Relaxed point defects in Cd3In3PAs2Se3 (P3m1)

Each is one defect in a periodic cell, named by the atoms that it adds and removes. Nearby atoms may have rearranged, and its site needn't be the most stable one. Unless it was free, the lattice is the bulk crystal's, which may come from another functional.

Cd in place of one As atom (As13Cd22In21P7Se21, charge +3), relaxed in r2SCAN:
84
Lattice="8.5789 7.4295 0 10.7236 -3.7148 0 4.2894 0 -21.2147" pbc="T T T"
P 4.295 0.002 -21.2
P 8.574 -0.001 -21.205
P 17.156 -0.004 -21.199
In 14.988 -1.212 -20.558
In 8.611 2.501 -20.565
In 15.017 6.169 -20.551
In 10.722 -1.233 -20.531
In 12.872 2.485 -20.52
In 17.169 2.485 -20.525
In 21.45 2.491 -20.537
Se 8.649 2.506 -17.85
Se 21.432 2.459 -17.852
Se 10.753 -1.243 -17.844
Se 14.958 -1.191 -17.843
Se 12.868 2.479 -17.834
Se 17.154 2.509 -17.835
Se 15.01 6.116 -17.832
Cd 6.439 1.241 -17.56
Cd 12.868 -2.525 -16.887
Cd 10.762 1.202 -16.878
Cd 15.03 1.296 -16.877
Cd 19.27 1.274 -16.892
Cd 12.818 4.945 -16.873
Cd 17.215 4.98 -16.862
As 8.651 4.922 -14.253
As 12.882 -2.45 -14.248
As 10.727 1.298 -14.238
As 14.916 1.257 -14.243
As 12.88 4.941 -14.233
As 17.185 4.895 -14.226
In 8.852 -0.167 -13.26
In 4.085 -0.117 -13.269
In 12.824 0.002 -13.299
In 17.135 0.369 -13.284
In 10.75 3.725 -13.252
In 15.016 3.734 -13.304
In 19.358 3.679 -13.338
Cd 6.453 1.264 -12.287
Se 12.809 0.004 -10.678
Se 6.425 3.679 -10.654
Se 15.018 3.659 -10.681
Se 19.304 3.696 -10.701
Se 4.292 -0.004 -10.621
Se 8.54 -0.004 -10.629
Se 10.758 3.732 -10.646
Cd 6.408 -1.363 -9.553
Cd 10.763 -1.306 -9.571
Cd 14.906 -1.198 -9.567
Cd 8.663 2.517 -9.555
Cd 12.878 2.459 -9.591
Cd 17.174 2.543 -9.569
Cd 10.654 6.17 -9.553
As 6.431 -1.249 -6.981
As 10.704 -1.241 -6.993
As 4.278 2.478 -6.993
As 8.571 2.477 -6.982
As 12.864 2.474 -7.005
As 17.156 2.457 -6.99
As 10.729 6.199 -6.978
In 8.576 -2.483 -6.154
In 12.861 -2.457 -6.155
In 6.426 1.243 -6.176
In 15.003 1.247 -6.158
In 10.727 1.251 -6.167
In 8.591 4.965 -6.156
In 12.871 4.952 -6.153
Se 8.58 -2.487 -3.528
Se 12.865 -2.472 -3.527
Se 6.42 1.233 -3.547
Se 10.722 1.226 -3.538
Se 15.01 1.234 -3.531
Se 12.864 4.95 -3.526
Se 8.585 4.956 -3.531
Cd 8.566 0.002 -2.565
Cd 6.442 3.712 -2.565
Cd 10.722 3.702 -2.554
Cd 4.283 -0.002 -2.541
Cd 12.868 0.001 -2.533
Cd 15.011 3.711 -2.545
Cd 19.308 3.716 -2.534
P 8.557 0.01 -0.019
P 6.452 3.725 -0.021
P 10.727 3.693 -0.009
P 15.012 3.713 -0.001

Cd in place of one As atom (As13Cd22In21P7Se21, charge -1), relaxed in r2SCAN:
84
Lattice="8.5789 7.4295 0 10.7236 -3.7148 0 4.2894 0 -21.2147" pbc="T T T"
P 4.298 -0.002 -21.197
P 8.594 -0.009 -21.211
P 12.856 0.022 -21.208
P 19.312 3.723 -21.181
In 8.625 2.507 -20.58
In 15.007 -1.215 -20.496
In 17.174 2.471 -20.468
In 15.028 6.171 -20.499
In 10.74 -1.223 -20.434
In 12.871 2.502 -20.446
In 21.461 2.491 -20.45
Se 8.767 2.573 -17.976
Se 15.054 -1.23 -17.871
Se 15.041 6.156 -17.871
Se 10.792 -1.253 -17.774
Se 12.864 2.527 -17.79
Se 17.169 2.461 -17.825
Se 21.447 2.482 -17.797
Cd 6.645 1.3 -17.101
Cd 10.74 1.231 -16.753
Cd 15.01 1.237 -16.826
Cd 17.185 4.954 -16.808
Cd 12.969 -2.486 -16.743
Cd 19.3 1.238 -16.743
Cd 12.888 5.016 -16.73
Cd 6.514 1.336 -14.476
As 14.787 1.343 -14.224
As 17.25 4.706 -14.202
As 13.066 -2.556 -14.113
As 10.535 1.173 -14.141
As 8.464 4.833 -14.13
As 12.797 5.122 -14.104
In 8.401 -0.292 -13.392
In 12.732 -0.05 -13.4
In 16.835 0.027 -13.351
In 19.467 3.59 -13.361
In 10.694 3.684 -13.382
In 14.924 3.782 -13.394
In 4.569 0.128 -12.958
Se 8.576 -0.039 -10.698
Se 12.854 0.002 -10.708
Se 17.112 0.057 -10.664
Se 10.693 3.689 -10.696
Se 14.99 3.742 -10.708
Se 19.3 3.713 -10.691
Se 4.244 -0.019 -10.368
Cd 10.737 -1.239 -9.682
Cd 8.524 2.456 -9.739
Cd 12.86 2.481 -9.713
Cd 17.13 2.523 -9.68
Cd 6.488 -1.256 -9.601
Cd 14.999 -1.164 -9.622
Cd 10.621 6.119 -9.619
As 10.725 -1.246 -7.055
As 8.563 2.475 -7.097
As 12.861 2.481 -7.079
As 6.449 -1.249 -6.988
As 15.004 -1.21 -7.004
As 17.154 2.495 -7.048
As 10.707 6.185 -7.008
In 8.602 -2.466 -6.163
In 12.872 -2.462 -6.195
In 6.435 1.256 -6.212
In 10.715 1.252 -6.25
In 15.01 1.281 -6.195
In 8.565 4.952 -6.212
In 12.868 4.956 -6.205
Se 6.423 1.249 -3.557
Se 10.708 1.226 -3.591
Se 8.598 4.954 -3.565
Se 8.589 -2.472 -3.514
Se 2.149 1.228 -3.54
Se 15.008 1.257 -3.544
Se 12.869 4.931 -3.548
Cd 12.854 0.006 -2.561
Cd 6.453 3.736 -2.574
Cd 4.299 -0.023 -2.536
Cd 8.564 0.023 -2.53
Cd 10.723 3.684 -2.543
Cd 15.018 3.723 -2.504
Cd 19.31 3.704 -2.517
P 12.872 -0.002 -0.025
P 6.473 3.746 -0.047
P 10.735 3.686 -0.009

Cd in place of one As atom (As13Cd22In21P7Se21, charge -3), loosely relaxed in r2SCAN:
84
Lattice="8.5789 7.4295 0 10.7236 -3.7148 0 4.2894 0 -21.2147" pbc="T T T"
P 15.007 -3.699 -21.193
P 8.554 0.005 -21.182
P 17.153 -0.011 -21.175
P 10.73 3.742 -21.201
P 15.01 3.68 -21.21
P 19.29 3.716 -21.182
In 14.961 -1.199 -20.479
In 14.997 6.165 -20.458
In 10.693 -1.224 -20.443
In 8.603 2.501 -20.418
In 12.856 2.492 -20.439
In 17.154 2.475 -20.421
In 21.452 2.506 -20.439
Se 14.887 -1.188 -17.872
Se 14.965 6.157 -17.851
Se 10.649 -1.232 -17.812
Se 8.538 2.471 -17.808
Se 12.819 2.458 -17.801
Se 17.143 2.493 -17.784
Se 21.421 2.492 -17.808
Cd 6.291 1.247 -16.834
Cd 12.836 4.941 -16.752
Cd 12.793 -2.457 -16.743
Cd 10.658 1.239 -16.715
Cd 19.282 1.222 -16.75
Cd 14.987 1.251 -16.729
Cd 17.098 4.977 -16.699
Cd 6.395 1.201 -14.211
As 12.748 4.903 -14.155
As 8.677 5.037 -14.153
As 12.747 -2.442 -14.146
As 10.821 1.101 -14.119
As 15.175 1.316 -14.136
As 17.115 5.023 -14.098
In 4.207 0.005 -13.456
In 13.065 0.038 -13.386
In 17.325 -0.034 -13.353
In 10.696 3.586 -13.393
In 14.961 3.793 -13.397
In 19.219 3.767 -13.321
In 8.563 0.118 -13.2
Se 4.276 -0.031 -10.67
Se 12.942 -0.02 -10.675
Se 10.728 3.671 -10.678
Se 15.018 3.727 -10.681
Se 17.21 0.055 -10.599
Se 19.326 3.69 -10.635
Se 8.685 -0.052 -10.49
Cd 15.092 -1.277 -9.713
Cd 6.431 -1.223 -9.699
Cd 12.892 2.46 -9.707
Cd 10.77 6.153 -9.683
Cd 10.846 -1.282 -9.625
Cd 8.587 2.468 -9.641
Cd 17.153 2.506 -9.638
As 4.311 2.467 -7.062
As 12.886 2.465 -7.059
As 10.774 -1.269 -6.993
As 6.447 -1.247 -7.046
As 8.601 2.472 -7.005
As 17.173 2.481 -7.004
As 10.745 6.172 -7.04
In 8.597 -2.46 -6.184
In 12.923 -2.493 -6.173
In 6.449 1.24 -6.207
In 10.755 1.232 -6.202
In 15.031 1.234 -6.203
In 12.894 4.948 -6.197
In 8.603 4.963 -6.179
Se 8.572 -2.471 -3.522
Se 2.159 1.228 -3.516
Se 6.409 1.25 -3.549
Se 10.731 1.21 -3.544
Se 15.012 1.233 -3.538
Se 12.868 4.94 -3.534
Se 8.592 4.956 -3.524
Cd 4.296 -0.015 -2.492
Cd 8.552 0.021 -2.536
Cd 12.88 -0.004 -2.49
Cd 6.446 3.725 -2.513
Cd 10.725 3.683 -2.522
Cd 15.011 3.707 -2.501
Cd 19.301 3.719 -2.506
P 8.519 0.024 -0.012

Cd in place of one As atom (As13Cd22In21P7Se21, charge +2, atomic moments summing to 0.5 μB), relaxed in r2SCAN:
84
Lattice="8.5789 7.4295 0 10.7236 -3.7148 0 4.2894 0 -21.2147" pbc="T T T"
P 17.156 -0.004 -21.174
P 10.718 3.709 -21.174
P 19.305 3.702 -21.161
P 4.295 -0.004 -21.133
P 8.58 -0.014 -21.143
P 12.864 -0.008 -21.149
P 15.012 3.708 -21.149
In 10.73 -1.243 -20.425
In 15.02 -1.228 -20.429
In 8.58 2.479 -20.446
In 12.867 2.482 -20.437
In 17.161 2.479 -20.433
In 21.452 2.478 -20.429
In 15.019 6.19 -20.417
Se 10.734 -1.246 -17.778
Se 15.021 -1.23 -17.78
Se 8.571 2.473 -17.796
Se 12.865 2.481 -17.786
Se 17.156 2.477 -17.787
Se 21.452 2.479 -17.783
Se 15.015 6.192 -17.772
Cd 12.885 -2.475 -16.79
Cd 6.435 1.24 -16.786
Cd 10.719 1.241 -16.816
Cd 15.009 1.248 -16.796
Cd 19.305 1.235 -16.82
Cd 12.869 4.955 -16.794
Cd 17.165 4.954 -16.802
As 12.882 -2.459 -14.159
As 6.436 1.252 -14.154
As 10.709 1.265 -14.189
As 15.015 1.256 -14.165
As 19.32 1.264 -14.195
As 12.872 4.953 -14.166
As 17.16 4.973 -14.178
In 4.3 0.005 -13.354
In 12.855 0.043 -13.388
In 17.185 0.04 -13.389
In 15.03 3.743 -13.35
In 19.309 3.749 -13.372
In 8.59 0.024 -13.348
In 10.725 3.742 -13.347
Se 8.606 0.012 -10.67
Se 12.803 0.077 -10.675
Se 17.229 0.056 -10.675
Se 10.701 3.742 -10.677
Se 15.01 3.748 -10.677
Se 19.291 3.719 -10.696
Se 4.296 -0.041 -10.63
Cd 15.012 -1.191 -10.304
Cd 10.717 -1.273 -9.694
Cd 6.502 -1.222 -9.66
Cd 8.614 2.459 -9.659
Cd 17.139 2.543 -9.678
Cd 12.864 2.574 -9.683
Cd 10.67 6.206 -9.684
As 10.773 -1.216 -7.061
As 17.212 2.442 -7.057
As 12.737 2.539 -7.069
As 10.716 6.119 -7.051
As 6.508 -1.377 -7.043
Cd 15.003 -1.235 -7.021
As 8.514 2.461 -7.036
In 14.934 1.48 -6.196
In 8.671 -2.546 -6.131
In 6.562 1.008 -6.086
In 10.67 1.246 -6.127
In 8.56 4.896 -6.097
In 12.887 4.964 -6.118
In 12.583 -2.707 -6.007
Se 15.01 1.225 -3.576
Se 8.598 -2.494 -3.511
Se 2.173 1.238 -3.465
Se 6.422 1.223 -3.496
Se 10.695 1.232 -3.511
Se 12.879 4.918 -3.503
Se 8.591 4.954 -3.489
Cd 8.579 -0.025 -2.456
Cd 12.861 0.048 -2.485
Cd 6.429 3.726 -2.488
Cd 10.728 3.7 -2.457
Cd 15.033 3.687 -2.473
Cd 4.314 -0.064 -2.447
Cd 19.297 3.707 -2.436

Cd in place of one As atom (As13Cd22In21P7Se21, charge -2, atomic moments summing to 0.6 μB), loosely relaxed in r2SCAN:
84
Lattice="8.5789 7.4295 0 10.7236 -3.7148 0 4.2894 0 -21.2147" pbc="T T T"
P 4.287 0.001 -21.189
P 8.574 -0.007 -21.189
P 17.155 -0.008 -21.205
P 19.3 3.718 -21.168
In 14.978 -1.208 -20.494
In 8.617 2.504 -20.51
In 15.01 6.155 -20.489
In 10.717 -1.227 -20.418
In 12.863 2.494 -20.425
In 17.164 2.468 -20.433
In 21.453 2.495 -20.427
Se 14.96 -1.216 -17.891
Se 8.658 2.517 -17.913
Se 15.002 6.113 -17.884
Se 10.735 -1.257 -17.775
Se 12.844 2.482 -17.781
Se 17.151 2.467 -17.796
Se 21.427 2.471 -17.788
Cd 6.466 1.243 -17.033
Cd 15.001 1.22 -16.765
Cd 12.901 -2.49 -16.718
Cd 10.692 1.226 -16.731
Cd 19.28 1.214 -16.728
Cd 12.86 4.971 -16.726
Cd 17.144 4.959 -16.747
Cd 6.494 1.278 -14.434
As 14.985 1.304 -14.159
As 12.969 -2.504 -14.107
As 10.649 1.145 -14.121
As 17.219 4.838 -14.141
As 8.528 4.912 -14.118
As 12.783 5.007 -14.114
In 12.871 0.011 -13.396
In 10.684 3.648 -13.386
In 19.401 3.667 -13.353
In 14.958 3.769 -13.404
In 8.452 -0.125 -13.268
In 17.048 -0.055 -13.267
In 4.465 0.053 -13.148
Se 12.891 0.004 -10.685
Se 10.709 3.691 -10.679
Se 15.002 3.748 -10.692
Se 19.313 3.715 -10.661
Se 8.628 -0.039 -10.564
Se 17.154 0.076 -10.562
Se 4.257 -0.018 -10.477
Cd 8.563 2.47 -9.676
Cd 12.877 2.484 -9.706
Cd 10.793 -1.253 -9.641
Cd 6.459 -1.24 -9.619
Cd 15.025 -1.206 -9.641
Cd 17.14 2.554 -9.643
Cd 10.676 6.141 -9.638
As 12.873 2.489 -7.063
As 6.446 -1.234 -6.991
As 10.749 -1.243 -7.011
As 15.013 -1.213 -7.009
As 8.584 2.488 -7.037
As 17.163 2.51 -7.009
As 10.724 6.194 -7.01
In 12.893 -2.463 -6.165
In 8.602 -2.445 -6.153
In 6.442 1.266 -6.198
In 10.738 1.257 -6.217
In 15.019 1.278 -6.188
In 8.582 4.973 -6.188
In 12.876 4.965 -6.187
Se 10.717 1.215 -3.56
Se 8.578 -2.466 -3.501
Se 2.151 1.228 -3.511
Se 6.411 1.257 -3.543
Se 15.008 1.255 -3.531
Se 12.865 4.937 -3.529
Se 8.594 4.958 -3.538
Cd 4.298 -0.019 -2.503
Cd 8.549 0.029 -2.525
Cd 12.866 0.004 -2.519
Cd 6.448 3.739 -2.538
Cd 10.72 3.678 -2.531
Cd 15.011 3.72 -2.487
Cd 19.302 3.71 -2.502
P 8.536 0.024 0.002
P 6.462 3.744 -0.013
P 10.727 3.67 -0.004

Cd in place of one In atom (As14Cd22In20P7Se21, charge -1), relaxed in r2SCAN:
84
Lattice="8.5789 7.4295 0 10.7236 -3.7148 0 4.2894 0 -21.2147" pbc="T T T"
P 8.551 0 -21.194
P 12.846 0.002 -21.192
P 17.172 0.004 -21.193
P 10.724 3.714 -21.198
P 15.023 3.691 -21.189
P 19.311 3.732 -21.191
P 12.863 7.41 -21.192
In 10.721 -1.196 -20.494
Cd 15.015 -1.232 -20.507
In 8.57 2.504 -20.499
In 12.862 2.46 -20.496
In 17.19 2.462 -20.494
In 21.468 2.487 -20.495
In 14.983 6.183 -20.494
Se 10.721 -1.244 -17.815
Se 15.01 -1.24 -17.791
Se 8.577 2.467 -17.818
Se 12.873 2.478 -17.816
Se 17.149 2.475 -17.814
Se 21.437 2.477 -17.816
Se 15.012 6.195 -17.815
Cd 12.891 -2.462 -16.821
Cd 10.727 1.236 -16.832
Cd 15.01 1.207 -16.818
Cd 19.295 1.232 -16.831
Cd 6.407 1.257 -16.819
Cd 12.865 4.957 -16.832
Cd 17.155 4.952 -16.827
As 12.86 -2.482 -14.186
As 6.439 1.231 -14.184
As 10.725 1.233 -14.198
As 15.012 1.242 -14.184
As 19.299 1.232 -14.196
As 17.156 4.95 -14.192
As 12.865 4.953 -14.196
In 10.727 3.721 -13.353
In 4.292 0.012 -13.349
In 8.588 0.007 -13.344
In 12.874 0.007 -13.349
In 17.159 0.005 -13.346
In 15.013 3.727 -13.344
In 19.303 3.718 -13.345
Se 4.288 -0.004 -10.684
Se 8.58 -0.006 -10.682
Se 12.864 -0.001 -10.684
Se 17.156 -0.004 -10.682
Se 10.722 3.713 -10.689
Se 15.009 3.715 -10.681
Se 19.299 3.711 -10.682
Cd 6.434 -1.238 -9.666
Cd 10.726 -1.241 -9.665
Cd 15.01 -1.24 -9.673
Cd 8.579 2.474 -9.673
Cd 12.865 2.476 -9.668
Cd 17.156 2.474 -9.671
Cd 10.723 6.189 -9.67
As 15.008 -1.238 -7.054
As 8.578 2.471 -7.053
As 17.16 2.478 -7.052
As 6.434 -1.24 -7.046
As 10.723 -1.24 -7.047
As 12.866 2.476 -7.048
As 10.724 6.19 -7.05
In 8.584 -2.466 -6.188
In 12.872 -2.468 -6.189
In 10.727 1.247 -6.187
In 6.433 1.25 -6.199
In 15.02 1.251 -6.201
In 8.583 4.959 -6.201
In 12.873 4.964 -6.192
Se 6.419 1.239 -3.558
Se 15.021 1.246 -3.56
Se 8.583 4.942 -3.56
Se 8.585 -2.472 -3.548
Se 12.856 -2.471 -3.55
Se 10.722 1.228 -3.547
Se 12.867 4.95 -3.546
Cd 4.274 0.004 -2.517
Cd 8.562 0.01 -2.495
Cd 12.887 0.012 -2.495
Cd 6.436 3.715 -2.52
Cd 10.723 3.704 -2.512
Cd 15.023 3.719 -2.514
Cd 19.301 3.697 -2.496

In in place of one Se atom (As14Cd21In22P7Se20, charge +1), relaxed in r2SCAN:
84
Lattice="8.5789 7.4295 0 10.7236 -3.7148 0 4.2894 0 -21.2147" pbc="T T T"
P 4.298 0.006 -21.182
P 12.854 0.019 -21.207
P 10.719 3.719 -21.197
P 15.005 3.707 -21.175
P 19.307 3.711 -21.186
In 10.71 -1.217 -20.509
In 15.011 -1.209 -20.506
In 8.577 2.494 -20.506
In 17.162 2.491 -20.47
In 21.46 2.486 -20.472
In 15.015 6.196 -20.467
In 12.86 2.497 -20.447
Se 10.679 -1.176 -17.859
Se 15.012 -1.172 -17.857
Se 8.602 2.532 -17.862
Se 12.856 2.548 -17.779
Se 17.16 2.511 -17.814
Se 21.475 2.496 -17.818
Se 15.02 6.199 -17.809
Cd 12.844 -2.418 -16.969
Cd 6.45 1.283 -16.959
Cd 10.715 1.282 -16.825
Cd 15.003 1.295 -16.828
Cd 19.313 1.282 -16.848
Cd 17.174 4.982 -16.798
Cd 12.884 5.02 -16.72
As 12.817 -2.357 -14.361
As 6.484 1.355 -14.35
As 10.686 1.326 -14.197
As 15.005 1.319 -14.202
As 19.329 1.325 -14.224
As 17.177 5.005 -14.169
As 12.888 5.157 -14.069
In 8.542 0.074 -13.38
In 12.842 0.086 -13.443
In 17.186 0.093 -13.449
In 4.289 0.385 -13.394
In 10.757 3.819 -13.399
In 15.012 3.804 -13.36
In 19.355 3.797 -13.379
Se 12.747 -0.043 -10.754
Se 6.493 3.666 -10.759
In 4.293 -0.29 -10.723
Se 8.366 -0.111 -10.688
Se 10.7 3.592 -10.715
Se 15.115 3.551 -10.683
Se 19.548 3.65 -10.693
Cd 10.604 -1.307 -9.704
Cd 8.559 2.343 -9.66
Cd 12.88 2.432 -9.689
Cd 17.369 2.42 -9.697
Cd 14.981 -0.82 -9.645
Cd 10.669 5.843 -9.367
Cd 15.077 5.832 -9.38
As 10.685 -1.275 -7.082
As 4.287 2.403 -7.097
As 8.584 2.44 -7.052
As 12.862 2.427 -7.067
As 17.174 2.427 -7.072
As 6.45 -1.32 -6.841
As 10.704 6.12 -6.833
In 12.833 -2.476 -6.222
In 6.458 1.218 -6.197
In 10.725 1.202 -6.198
In 15.017 1.206 -6.234
In 8.63 -2.552 -6.107
In 8.528 4.891 -6.107
In 12.873 4.866 -6.088
Se 12.863 -2.471 -3.58
Se 6.404 1.228 -3.56
Se 10.706 1.212 -3.562
Se 15.013 1.208 -3.593
Se 8.601 -2.509 -3.485
Se 8.56 4.921 -3.486
Se 12.866 4.898 -3.465
Cd 4.261 -0.016 -2.546
Cd 8.554 0.003 -2.531
Cd 12.864 0 -2.543
Cd 6.405 3.692 -2.511
Cd 10.705 3.664 -2.492
Cd 15.032 3.661 -2.504
Cd 19.342 3.698 -2.5
P 4.271 0.006 -0.008
P 12.865 0.013 -0.009

In in place of one Se atom (As14Cd21In22P7Se20, charge +3), relaxed in r2SCAN:
84
Lattice="8.5789 7.4295 0 10.7236 -3.7148 0 4.2894 0 -21.2147" pbc="T T T"
In 15.024 -1.236 -20.939
In 10.728 -1.268 -20.575
In 8.608 2.451 -20.579
In 12.891 2.508 -20.572
In 17.143 2.494 -20.577
In 21.427 2.479 -20.576
In 15.052 6.203 -20.572
Se 10.703 -1.201 -17.881
Se 17.226 2.446 -17.885
Se 8.596 2.484 -17.887
Se 12.832 2.49 -17.881
Se 14.997 6.131 -17.878
Se 10.728 6.161 -17.884
Cd 17.167 4.925 -16.871
Cd 19.334 1.196 -16.805
Cd 10.734 1.254 -16.814
Cd 12.844 4.957 -16.806
Cd 12.372 -2.76 -16.668
Cd 6.923 0.934 -16.668
Cd 15.022 1.792 -16.695
In 14.997 -1.228 -15.971
As 10.672 1.275 -14.21
As 19.341 1.269 -14.205
As 12.857 4.915 -14.203
As 17.151 4.962 -14.241
As 12.878 -2.453 -14.122
As 15.003 1.234 -14.132
As 6.392 1.26 -14.131
In 4.279 -0.084 -13.257
In 8.611 -0.021 -13.279
In 12.778 0.077 -13.266
In 17.234 0.077 -13.272
In 10.721 3.731 -13.269
In 19.239 3.72 -13.27
In 15.025 3.798 -13.271
Se 4.289 -0.003 -10.663
Se 8.552 0.002 -10.679
Se 12.856 -0.002 -10.67
Se 17.153 0.001 -10.675
Se 10.718 3.713 -10.665
Se 15.012 3.698 -10.672
Se 19.305 3.727 -10.673
Cd 15.008 -1.236 -9.654
Cd 6.427 -1.26 -9.641
Cd 10.7 -1.223 -9.647
Cd 8.575 2.48 -9.646
Cd 12.856 2.473 -9.642
Cd 17.169 2.474 -9.644
Cd 10.723 6.186 -9.646
As 4.289 2.471 -7.056
As 6.436 -1.246 -7.044
As 10.721 -1.239 -7.048
As 8.58 2.471 -7.048
As 12.869 2.468 -7.045
As 17.16 2.475 -7.046
As 10.723 6.188 -7.049
In 8.586 -2.469 -6.224
In 12.872 -2.468 -6.237
In 6.439 1.244 -6.239
In 10.728 1.246 -6.223
In 15.022 1.241 -6.238
In 8.583 4.958 -6.234
In 12.872 4.958 -6.236
Se 8.587 -2.482 -3.566
Se 12.863 -2.482 -3.575
Se 6.424 1.237 -3.582
Se 10.722 1.227 -3.565
Se 15.029 1.235 -3.582
Se 8.581 4.932 -3.578
Se 12.871 4.946 -3.584
Cd 4.286 -0.01 -2.621
Cd 8.558 0.005 -2.619
Cd 12.891 0.005 -2.632
Cd 6.438 3.707 -2.598
Cd 10.734 3.71 -2.616
Cd 15.013 3.712 -2.619
Cd 19.309 3.684 -2.622
P 4.309 -0.016 -0.058
P 10.727 3.723 -0.054
P 15.003 3.695 -0.056
P 8.565 0.008 -0.03
P 12.896 -0.002 -0.042
P 6.44 3.708 -0.038
P 8.583 7.397 -0.032

In in place of one Se atom (As14Cd21In22P7Se20, charge -1), loosely relaxed in r2SCAN:
84
Lattice="8.5789 7.4295 0 10.7236 -3.7148 0 4.2894 0 -21.2147" pbc="T T T"
P 4.299 -0.004 -21.203
P 17.159 0.014 -21.211
P 15.014 3.706 -21.194
P 19.313 3.723 -21.154
In 10.722 -1.211 -20.477
In 15.019 -1.225 -20.493
In 8.595 2.505 -20.495
In 12.87 2.466 -20.485
In 17.165 2.491 -20.451
In 21.464 2.483 -20.46
In 15.028 6.196 -20.474
Se 15.027 -1.256 -17.852
Se 8.644 2.516 -17.857
Se 10.695 -1.227 -17.832
Se 12.875 2.393 -17.844
Se 17.169 2.467 -17.796
Se 10.753 6.174 -17.816
Se 15.05 6.156 -17.823
Cd 12.848 -2.463 -16.861
Cd 6.504 1.249 -16.932
Cd 12.898 4.87 -16.874
Cd 10.716 1.224 -16.754
Cd 15.032 1.201 -16.79
Cd 19.326 1.25 -16.768
Cd 17.187 4.933 -16.732
As 12.939 -2.511 -14.271
As 6.513 1.239 -14.341
As 12.918 4.865 -14.276
As 15.033 1.187 -14.181
As 8.606 4.939 -14.154
As 10.716 1.197 -14.143
As 17.226 4.912 -14.112
In 4.422 -0.063 -13.463
In 12.884 -0.045 -13.35
In 8.55 -0.013 -13.291
In 17.185 -0.04 -13.337
In 10.771 3.703 -13.343
In 15.053 3.675 -13.341
In 19.425 3.713 -13.291
In 4.24 0.406 -10.811
Se 17.111 0.039 -10.675
Se 12.618 0.095 -10.701
Se 15.145 3.52 -10.686
Se 10.639 3.641 -10.68
Se 8.182 -0.154 -10.642
Se 19.707 3.681 -10.629
Cd 10.504 -1.269 -9.752
Cd 8.467 2.353 -9.739
Cd 12.858 2.513 -9.689
Cd 17.475 2.494 -9.725
Cd 14.802 -0.984 -9.554
Cd 14.394 5.82 -9.605
Cd 11.246 5.933 -9.438
As 10.688 -1.199 -7.106
As 8.549 2.498 -7.097
As 17.162 2.522 -7.089
As 6.403 -1.236 -7.031
As 14.982 -1.116 -6.954
As 12.852 2.555 -7.044
As 10.708 6.208 -6.901
In 6.403 1.276 -6.255
In 10.71 1.287 -6.256
In 8.577 -2.431 -6.212
In 12.843 -2.4 -6.224
In 15.006 1.357 -6.165
In 8.538 4.969 -6.198
In 12.872 5.01 -6.075
Se 12.84 -2.436 -3.551
Se 6.419 1.251 -3.579
Se 10.707 1.251 -3.585
Se 8.585 -2.474 -3.549
Se 15.014 1.297 -3.505
Se 8.566 4.951 -3.538
Se 12.87 4.959 -3.44
Cd 8.563 0.012 -2.568
Cd 4.269 0.05 -2.542
Cd 12.857 0.042 -2.542
Cd 6.425 3.719 -2.545
Cd 10.701 3.703 -2.522
Cd 15.041 3.748 -2.47
Cd 19.306 3.717 -2.531
P 4.287 0.016 0.001
P 8.578 -0.007 -0.024
P 6.446 3.72 -0.005

In in place of one Se atom (As14Cd21In22P7Se20, charge -3), relaxed in r2SCAN:
84
Lattice="8.5789 7.4295 0 10.7236 -3.7148 0 4.2894 0 -21.2147" pbc="T T T"
P 10.718 3.689 -21.198
P 19.297 3.705 -21.195
P 12.882 7.402 -21.194
In 15.012 -1.252 -20.467
In 10.713 -1.236 -20.479
In 8.575 2.464 -20.474
In 12.873 2.457 -20.482
In 17.162 2.459 -20.473
In 21.452 2.468 -20.479
In 15.021 6.169 -20.459
Se 15.007 -1.252 -17.827
Se 10.682 -1.229 -17.842
Se 8.572 2.477 -17.835
Se 12.882 2.46 -17.844
Se 17.154 2.462 -17.829
Se 21.459 2.478 -17.839
Se 14.992 6.184 -17.825
Cd 12.832 -2.464 -16.805
Cd 6.442 1.239 -16.768
Cd 15.011 1.222 -16.773
Cd 19.322 1.246 -16.801
Cd 10.729 1.25 -16.808
Cd 12.856 4.921 -16.751
Cd 17.128 4.947 -16.791
As 12.875 -2.474 -14.22
As 6.36 1.219 -14.181
As 15.007 1.239 -14.174
As 10.706 1.27 -14.213
As 19.314 1.276 -14.205
As 17.108 4.967 -14.196
As 12.859 5.057 -14.167
In 8.547 0.049 -13.375
In 12.837 0.002 -13.364
In 17.191 -0.003 -13.385
In 19.288 3.782 -13.37
In 14.955 3.737 -13.333
In 10.754 3.759 -13.349
In 4.227 0.086 -12.973
Se 8.794 -0.097 -10.735
Se 12.962 0.085 -10.723
Se 10.587 3.601 -10.711
Se 14.988 3.676 -10.689
Se 19.111 3.738 -10.73
Se 6.585 3.809 -10.74
In 4.259 -0.132 -10.265
Cd 15.173 -1.227 -9.863
Cd 10.527 6.139 -9.826
Cd 10.949 -1.284 -9.691
Cd 6.6 -1.204 -9.722
Cd 8.511 2.311 -9.687
Cd 12.801 2.541 -9.711
Cd 17.064 2.475 -9.61
As 10.75 -1.311 -7.059
As 8.558 2.407 -7.052
As 12.877 2.432 -7.07
As 4.311 2.469 -7.13
As 10.664 6.105 -7.099
As 6.524 -1.337 -7.029
As 17.155 2.407 -6.99
In 12.929 -2.541 -6.298
In 6.404 1.164 -6.256
In 10.734 1.194 -6.27
In 12.872 4.946 -6.307
In 15 1.173 -6.165
In 8.593 4.892 -6.167
In 8.625 -2.54 -6.137
Se 2.158 1.197 -3.593
Se 6.425 1.197 -3.56
Se 10.72 1.197 -3.574
Se 12.866 4.921 -3.593
Se 8.63 -2.537 -3.463
Se 14.997 1.228 -3.481
Se 8.562 4.881 -3.488
Cd 12.853 -0.052 -2.554
Cd 4.283 -0.046 -2.561
Cd 8.577 -0.024 -2.556
Cd 10.75 3.671 -2.552
Cd 6.405 3.661 -2.521
Cd 14.999 3.717 -2.526
Cd 19.368 3.653 -2.519
P 4.277 -0.021 -0.013
P 8.574 -0.027 -0.008
P 12.86 -0.026 -0.004
P 10.73 3.686 -0.003
